Relaxed surfaces of Cd2GaZr4N2 (R3m)

Miller indices refer to the conventional cell with roughly a = 6.5 Å, c = 50.7 Å. A slab's termination, or an adsorbate's site, needn't be the most stable one. Unless it was free, the lattice is the bulk crystal's, which may come from another functional.

A (0001) slab (8 Cd, 4 Ga, 8 N and 16 Zr atoms), relaxed in r2SCAN with the first 12 atoms held:
36
Lattice="6.5606 0 0 -3.2803 5.6817 0 0 0 29.4609" pbc="T T F"
Zr 0 1.897 12.446
Zr -1.637 4.733 12.446
Zr 1.637 4.733 12.446
Zr 3.28 1.894 12.522
Cd 0 0 14.752
Ga -1.574 2.879 14.752
Ga 1.574 2.879 14.752
Ga 0 5.605 14.752
Zr 3.28 1.894 16.985
Zr 0 1.901 17.061
Zr -1.634 4.731 17.061
Zr 1.634 4.731 17.061
Cd 0 1.901 7.539
Cd 3.28 1.894 7.536
Cd -1.634 4.731 7.539
Cd 1.634 4.731 7.539
Zr 0 0 9.975
Zr 3.28 0.007 9.974
Zr 1.646 2.837 9.974
Zr 4.914 2.837 9.974
N 1.651 0.953 11.224
N 4.91 0.953 11.224
N 0 3.788 11.211
N 3.28 3.775 11.224
N 1.657 0.957 18.284
N 4.904 0.957 18.284
N 0 3.788 18.285
N 3.28 3.768 18.284
Zr 0 0 19.511
Zr 3.28 0.001 19.537
Zr 1.641 2.84 19.537
Zr 4.919 2.84 19.537
Ga 3.28 1.894 21.771
Cd 0 1.864 21.942
Cd -1.666 4.75 21.942
Cd 1.666 4.75 21.942
